Relaxed structures: R-3m La2GeI2(0001) on F-43m CdTe(111)A

4 cells of La2GeI2(0001) on 4 of CdTe(111)A, with [2-1-10] along [10-1]; the film is strained by +3.1% and +3.1% in the plane and −2.4% along its normal. The learned potential PET-MAD placed the film on the substrate, for up to three pairs of terminations. DFT then relaxed up to 6 Å on each side of the interface, with the rest of the substrate held and the rest of the film rigid, and the same atoms of each slab alone.

The interface (24 Cd, 12 Ge, 24 I, 24 La and 24 Te atoms), relaxed in r2SCAN+rVV10:
108
Lattice="9.2304 0 0 -4.6152 7.9938 0 0 0 64.8" pbc="T T F"
Cd 4.575 2.646 6.564
Te 0.01 0.002 7.198
Te 4.629 0.021 7.427
Te 2.324 4 7.428
Te 6.877 3.972 7.371
Cd 7.095 1.246 8.446
Cd -0.046 5.311 8.438
Cd 4.617 5.52 8.447
Cd 2.152 1.244 8.452
Te 2.308 1.332 11.267
Te 6.923 1.332 11.267
Te 0 5.329 11.267
Te 4.615 5.329 11.267
Cd 0 2.665 12.209
Cd 4.615 2.665 12.209
Cd -2.308 6.662 12.209
Cd 2.308 6.662 12.209
Te 0 2.665 15.035
Te 4.615 2.665 15.035
Te -2.308 6.662 15.035
Te 2.308 6.662 15.035
Cd 0 0 15.977
Cd 4.615 0 15.977
Cd -2.308 3.997 15.977
Cd 2.308 3.997 15.977
Te 0 0 18.803
Te 4.615 0 18.803
Te -2.308 3.997 18.803
Te 2.308 3.997 18.803
Cd 2.308 1.332 19.746
Cd 6.923 1.332 19.746
Cd 0 5.329 19.746
Cd 4.615 5.329 19.746
Te 2.299 1.325 22.558
Te 6.917 1.322 22.559
Te -0.009 5.322 22.599
Te 4.607 5.321 22.558
Cd -0.006 2.636 23.538
Cd 4.611 2.653 23.479
Cd -2.331 6.662 23.537
Cd 2.32 6.66 23.539
Te 4.612 2.645 26.333
Te -0.01 2.37 26.364
Cd -2.138 4.101 26.424
Cd 2.131 4.078 26.422
Te -2.595 6.809 26.361
Te 2.546 6.786 26.366
Cd -0.018 7.76 26.422
I 2.289 3.996 29.876
I 6.91 3.997 29.876
I -0.016 7.987 29.875
I 4.599 7.993 29.885
La 2.288 1.321 31.843
La 6.921 1.322 31.843
La 4.605 5.335 31.843
La -0.011 5.324 31.855
Ge -0.015 2.663 33.493
Ge 4.6 2.662 33.488
Ge -2.321 6.658 33.493
Ge 2.291 6.658 33.493
La 2.29 3.996 35.126
La 6.905 3.996 35.126
La -0.017 7.993 35.126
La 4.598 7.993 35.126
I 2.29 1.331 37.12
I 6.905 1.331 37.12
I -0.018 5.328 37.12
I 4.597 5.328 37.12
I -0.017 2.663 40.403
I 4.598 2.663 40.403
I -2.324 6.66 40.403
I 2.291 6.66 40.403
La 2.291 3.995 42.396
La 6.906 3.995 42.396
La -0.017 7.992 42.396
La 4.598 7.992 42.396
Ge 2.29 1.332 44.035
Ge 6.905 1.332 44.035
Ge -0.017 5.329 44.035
Ge 4.598 5.329 44.035
La -0.017 2.663 45.677
La 4.598 2.663 45.677
La -2.325 6.66 45.677
La 2.29 6.66 45.677
I 2.29 3.996 47.671
I 6.905 3.996 47.671
I -0.018 7.993 47.671
I 4.597 7.993 47.671
I 2.291 1.33 50.954
I 6.906 1.33 50.954
I -0.017 5.327 50.954
I 4.598 5.327 50.954
La -0.017 2.663 52.947
La 4.598 2.663 52.947
La -2.325 6.66 52.947
La 2.291 6.66 52.947
Ge 4.594 0.001 54.6
Ge 9.209 0.001 54.6
Ge 2.286 3.998 54.6
Ge 6.902 3.998 54.6
La 2.288 1.331 56.234
La 6.904 1.331 56.234
La -0.019 5.328 56.234
La 4.596 5.328 56.234
I -0.025 2.666 58.245
I 4.59 2.666 58.245
I -2.333 6.662 58.245
I 2.282 6.662 58.245

The strained slab of R-3m La2GeI2(0001) alone (12 Ge, 24 I and 24 La atoms), relaxed in r2SCAN+rVV10:
60
Lattice="9.2304 0 0 -4.6152 7.9938 0 0 0 43.2" pbc="T T F"
I 2.295 3.992 7.417
I 6.911 3.992 7.417
I -0.012 7.99 7.417
I 4.603 7.99 7.417
La 2.301 1.323 9.406
La 6.916 1.323 9.406
La -0.007 5.32 9.406
La 4.608 5.321 9.406
Ge -2.319 6.656 11.05
Ge 2.297 6.656 11.05
Ge -0.011 2.659 11.05
Ge 4.604 2.659 11.05
La 2.296 3.99 12.689
La 6.911 3.99 12.689
La -0.011 7.987 12.689
La 4.604 7.987 12.689
I 2.296 1.326 14.683
I 6.911 1.326 14.683
I -0.012 5.323 14.683
I 4.603 5.323 14.683
I -0.011 2.657 17.966
I 4.604 2.657 17.966
I -2.318 6.654 17.966
I 2.297 6.654 17.966
La 2.296 3.99 19.959
La 6.912 3.99 19.959
La -0.011 7.987 19.959
La 4.604 7.987 19.959
Ge 2.296 1.326 21.598
Ge 6.912 1.326 21.598
Ge -0.011 5.323 21.598
Ge 4.604 5.323 21.598
La -0.011 2.658 23.24
La 4.604 2.658 23.24
La -2.319 6.655 23.24
La 2.296 6.655 23.24
I 2.296 3.99 25.234
I 6.911 3.99 25.234
I -0.012 7.987 25.234
I 4.603 7.987 25.234
I 2.297 1.325 28.517
I 6.912 1.325 28.517
I -0.011 5.322 28.517
I 4.604 5.322 28.517
La -0.011 2.657 30.51
La 4.604 2.657 30.51
La -2.319 6.654 30.51
La 2.297 6.654 30.51
Ge 2.292 3.992 32.163
Ge 6.908 3.992 32.163
Ge -0.015 7.989 32.163
Ge 4.6 7.989 32.163
La 2.294 1.325 33.797
La 6.91 1.325 33.797
La -0.013 5.322 33.797
La 4.602 5.322 33.797
I -0.019 2.66 35.808
I 4.596 2.66 35.808
I -2.327 6.657 35.808
I 2.288 6.657 35.808

The interface (24 Cd, 12 Ge, 24 I, 24 La and 24 Te atoms), relaxed in r2SCAN+rVV10:
108
Lattice="9.2304 0 0 -4.6152 7.9938 0 0 0 67.2" pbc="T T F"
Te 4.694 0.045 7.191
Te 9.175 0.044 7.191
Te 6.935 3.925 7.187
Cd 2.319 0.763 8.395
Cd 6.935 1.339 8.413
Cd -0.489 5.624 8.396
Cd 5.13 5.624 8.401
Te 2.308 1.342 11.15
Te 6.923 1.333 11.231
Te 0.007 5.325 11.152
Te 4.607 5.325 11.153
Cd 0 2.665 12.11
Cd 4.615 2.665 12.11
Cd -2.308 6.662 12.11
Cd 2.308 6.662 12.11
Te 0 2.665 14.936
Te 4.615 2.665 14.936
Te -2.308 6.662 14.936
Te 2.308 6.662 14.936
Cd 0 0 15.878
Cd 4.615 0 15.878
Cd -2.308 3.997 15.878
Cd 2.308 3.997 15.878
Te 0 0 18.704
Te 4.615 0 18.704
Te -2.308 3.997 18.704
Te 2.308 3.997 18.704
Cd 2.308 1.332 19.646
Cd 6.923 1.332 19.646
Cd 0 5.329 19.646
Cd 4.615 5.329 19.646
Te 2.308 1.332 22.473
Te 6.923 1.332 22.473
Te 0 5.329 22.473
Te 4.615 5.329 22.473
Cd -0.004 2.667 23.293
Cd 4.623 2.667 23.304
Cd -2.305 6.654 23.307
Cd 2.312 6.657 23.728
Te 0.028 2.638 26.079
Te 4.588 2.648 26.093
Te -2.32 6.673 26.097
Cd 6.928 3.979 26.306
Te 2.296 6.658 26.788
Cd 0.206 0.113 27.426
Cd 4.388 0.117 27.424
Cd 2.304 3.745 27.423
Te 2.297 1.329 29.062
I 6.902 4.008 31.587
I 2.287 4.147 31.663
I 0.104 7.933 31.669
I 4.472 7.934 31.665
La 2.292 1.34 33.53
La 6.907 1.351 33.645
La -0.025 5.331 33.644
La 4.607 5.332 33.643
Ge -0.004 2.665 35.243
Ge 4.58 2.666 35.242
Ge -2.328 6.689 35.242
Ge 2.288 6.671 35.291
La 4.592 0.012 36.891
La 9.208 0.012 36.891
La 2.285 4.009 36.891
La 6.9 4.009 36.891
I 2.284 1.344 38.886
I 6.899 1.344 38.886
I -0.023 5.341 38.886
I 4.592 5.341 38.886
I -0.022 2.676 42.169
I 4.593 2.676 42.169
I -2.33 6.673 42.169
I 2.285 6.673 42.169
La 4.593 0.011 44.161
La 9.208 0.011 44.161
La 2.285 4.008 44.161
La 6.9 4.008 44.161
Ge 2.285 1.345 45.8
Ge 6.9 1.345 45.8
Ge -0.023 5.341 45.8
Ge 4.592 5.341 45.8
La -0.023 2.676 47.442
La 4.592 2.676 47.442
La -2.33 6.673 47.442
La 2.285 6.673 47.442
I 4.592 0.012 49.437
I 9.207 0.012 49.437
I 2.284 4.009 49.437
I 6.899 4.009 49.437
I 2.285 1.343 52.72
I 6.901 1.343 52.72
I -0.022 5.34 52.72
I 4.593 5.34 52.72
La -0.023 2.676 54.712
La 4.593 2.676 54.712
La -2.33 6.673 54.712
La 2.285 6.673 54.712
Ge 4.588 0.014 56.366
Ge 9.204 0.014 56.366
Ge 2.281 4.011 56.366
Ge 6.896 4.011 56.366
La 2.283 1.343 58
La 6.898 1.343 58
La -0.025 5.34 58
La 4.59 5.34 58
I -0.031 2.678 60.011
I 4.585 2.678 60.011
I -2.338 6.675 60.011
I 2.277 6.675 60.011
